Relaxed surfaces of Ta3Ni13Ti2Te2 (P-4m2)

Miller indices refer to the conventional cell with roughly a = 3.7 Å, c = 21.8 Å. A slab's termination, or an adsorbate's site, needn't be the most stable one. Unless it was free, the lattice is the bulk crystal's, which may come from another functional.

A (001) slab (13 Ni, 3 Ta, 2 Te and 2 Ti atoms), relaxed in r2SCAN:
20
Lattice="3.6299 0 0 0 3.6299 0 0 0 33.3472" pbc="T T F"
Te 1.815 0 7.454
Ni 1.815 1.815 9.312
Ti 0 0 9.46
Ni 1.815 0 11.183
Ni 0 1.815 11.152
Ni 0 0 13.008
Ta 1.815 1.815 12.995
Ni 1.815 0 14.841
Ni 0 1.815 14.837
Ta 0 0 16.674
Ni 1.815 1.815 16.674
Ni 1.815 0 18.51
Ni 0 1.815 18.506
Ni 0 0 20.339
Ta 1.815 1.815 20.353
Ni 1.815 0 22.195
Ni 0 1.815 22.164
Ti 0 0 23.887
Ni 1.815 1.815 24.035
Te 0 1.815 25.894
